Relaxed surfaces of Nb3AlC (Cmcm)

Miller indices refer to the conventional cell with roughly a = 3.2 Å, b = 10.8 Å, c = 8.5 Å. A slab's termination, or an adsorbate's site, needn't be the most stable one. Unless it was free, the lattice is the bulk crystal's, which may come from another functional.

A (130) slab (10 Al, 10 C and 30 Nb atoms), relaxed in PBEsol:
50
Lattice="7.2489 0 0 0 8.4926 0 0 0 25.5257" pbc="T T F"
Al 2.141 6.369 7.217
C 5.147 0.06 7.911
C 5.147 4.186 7.911
Nb 7.212 4.721 7.898
Nb 4.838 6.369 7.862
Nb 7.212 8.018 7.898
Nb 3.08 0.37 8.23
Al 0.958 2.123 8.16
Nb 3.08 3.876 8.23
Nb 5.538 2.123 8.46
Al 7.07 6.369 9.917
Nb 2.515 6.369 9.962
Nb 5.044 4.604 10.177
Nb 5.044 8.135 10.177
C 2.901 0.001 10.33
C 2.901 4.245 10.33
Nb 0.776 0.409 10.547
Nb 0.776 3.838 10.547
Nb 3.294 2.123 10.627
Al 5.978 2.123 11.054
Al 4.992 6.369 12.247
Nb 2.908 4.614 12.453
Nb 0.451 6.369 12.481
Nb 2.908 8.125 12.453
C 0.807 0 12.763
C 0.807 4.246 12.763
Nb 1.164 2.123 13.044
Nb 5.956 0.368 13.073
Nb 5.956 3.878 13.073
Al 3.872 2.123 13.278
Al 2.886 6.369 14.471
Nb 5.57 6.369 14.899
Nb 0.839 4.655 14.978
Nb 0.839 8.084 14.978
C 5.962 4.247 15.196
C 5.962 8.492 15.196
Nb 3.82 0.358 15.348
Nb 3.82 3.889 15.348
Al 1.794 2.123 15.609
Nb 6.349 2.123 15.564
Nb 3.326 6.369 17.065
Nb 5.784 4.616 17.296
Nb 5.784 8.123 17.296
Al 0.657 6.369 17.366
Nb 1.652 0.475 17.628
Nb 1.652 3.771 17.628
C 3.717 4.306 17.615
C 3.717 8.432 17.615
Nb 4.025 2.123 17.664
Al 6.723 2.123 18.309

A (001) slab (4 Al, 4 C and 12 Nb atoms), relaxed in PBEsol with the first 10 atoms held:
20
Lattice="3.2212 0 0 1.6106 5.4037 0 0 0 30.0299" pbc="T T F"
Nb 3.221 3.991 11.636
C 0 0 12.024
Nb 1.611 1.413 12.412
Al 3.221 2.747 14.147
Nb 1.611 4.915 14.147
Nb 1.611 1.413 15.883
C 0 0 16.271
Nb 3.221 3.991 16.658
Nb 3.221 0.489 18.394
Al 1.611 2.657 18.394
Nb 1.61 1.408 7.515
C 3.221 0.006 7.638
Nb 3.221 4.034 8.226
Nb 3.221 0.456 9.887
Al 1.611 2.666 9.916
Nb 3.221 3.976 20.127
C 3.221 0.013 20.49
Nb 1.61 1.471 20.913
Nb 1.611 4.809 22.468
Al 3.222 2.652 22.839

A (010) slab (6 Al, 6 C and 18 Nb atoms), relaxed in PBEsol with the first 10 atoms held:
30
Lattice="3.2212 0 0 0 8.4926 0 0 0 29.7469" pbc="T T F"
Nb 1.611 4.634 12.794
Nb 1.611 8.105 12.794
Nb 0 2.123 13.717
C 0 0 14.206
C 0 4.246 14.206
Nb 0 6.369 14.695
Nb 1.611 0.388 15.619
Nb 1.611 3.858 15.619
Al 1.611 6.369 16.863
Al 0 2.123 16.953
Nb 0 4.902 7.495
Nb 0 7.837 7.495
Nb 1.611 2.123 8.351
C 1.611 4.273 8.733
C 1.611 8.466 8.733
Nb 1.611 6.369 9.399
Nb 0 0.377 10.157
Nb 0 3.869 10.157
Al 1.611 2.123 11.515
Al 0 6.369 11.521
Nb 0 4.625 18.197
Nb 0 8.114 18.197
Nb 1.611 2.123 19.143
C 1.611 0 19.63
C 1.611 4.246 19.63
Nb 1.611 6.369 20.027
Nb 0 0.368 21.001
Nb 0 3.878 21.001
Al 0 6.369 22.223
Al 1.611 2.123 22.356

A (150) slab (12 Al, 12 C and 36 Nb atoms), relaxed in PBEsol:
60
Lattice="8.4926 0 0 0 9.698 0 0 0 24.7263" pbc="T T F"
Al 2.123 5.326 7.408
Nb 0.526 3.051 7.728
Nb 3.72 3.051 7.728
C 0.063 0.996 7.837
C 4.183 0.996 7.837
Nb 6.369 1.304 7.807
Al 6.369 6.395 8.172
Nb 4.73 8.671 8.319
Nb 8.009 8.671 8.319
Nb 2.123 0.686 8.452
Al 2.123 7.767 8.856
Nb 6.369 3.857 9.288
Nb 0.313 5.795 9.382
Nb 3.933 5.795 9.382
C 0.007 3.692 9.672
C 4.239 3.692 9.672
Nb 4.583 1.575 10.023
Nb 8.156 1.575 10.023
Nb 2.123 3.388 10.104
Al 6.369 9.258 10.278
Nb 6.369 6.664 11.003
Al 2.123 0.86 11.085
Nb 0.407 8.481 11.149
Nb 3.839 8.481 11.149
C 4.253 6.373 11.454
C 8.486 6.373 11.454
Nb 4.63 4.234 11.709
Nb 8.109 4.234 11.709
Nb 2.123 6.08 11.789
Al 6.369 2.143 11.957
Al 2.123 3.536 12.769
Nb 6.369 9.296 12.937
Nb 0.384 1.445 13.017
Nb 3.862 1.445 13.017
C 0.007 9.004 13.272
C 4.24 9.004 13.272
Al 6.369 4.819 13.641
Nb 4.653 6.896 13.578
Nb 8.086 6.896 13.578
Nb 2.123 8.713 13.723
Al 2.123 6.119 14.448
Nb 6.369 2.291 14.622
Nb 0.337 4.104 14.703
Nb 3.91 4.104 14.703
C 4.254 1.987 15.055
C 8.485 1.987 15.055
Nb 4.559 9.582 15.345
Nb 8.18 9.582 15.345
Nb 2.123 1.822 15.439
Al 6.369 7.61 15.87
Nb 6.369 4.993 16.274
Nb 0.483 6.706 16.407
Nb 3.763 6.706 16.407
Al 2.123 8.982 16.555
Nb 2.123 4.375 16.919
C 4.31 4.683 16.889
C 8.429 4.683 16.889
Nb 4.772 2.628 16.998
Nb 7.967 2.628 16.998
Al 6.369 0.353 17.318
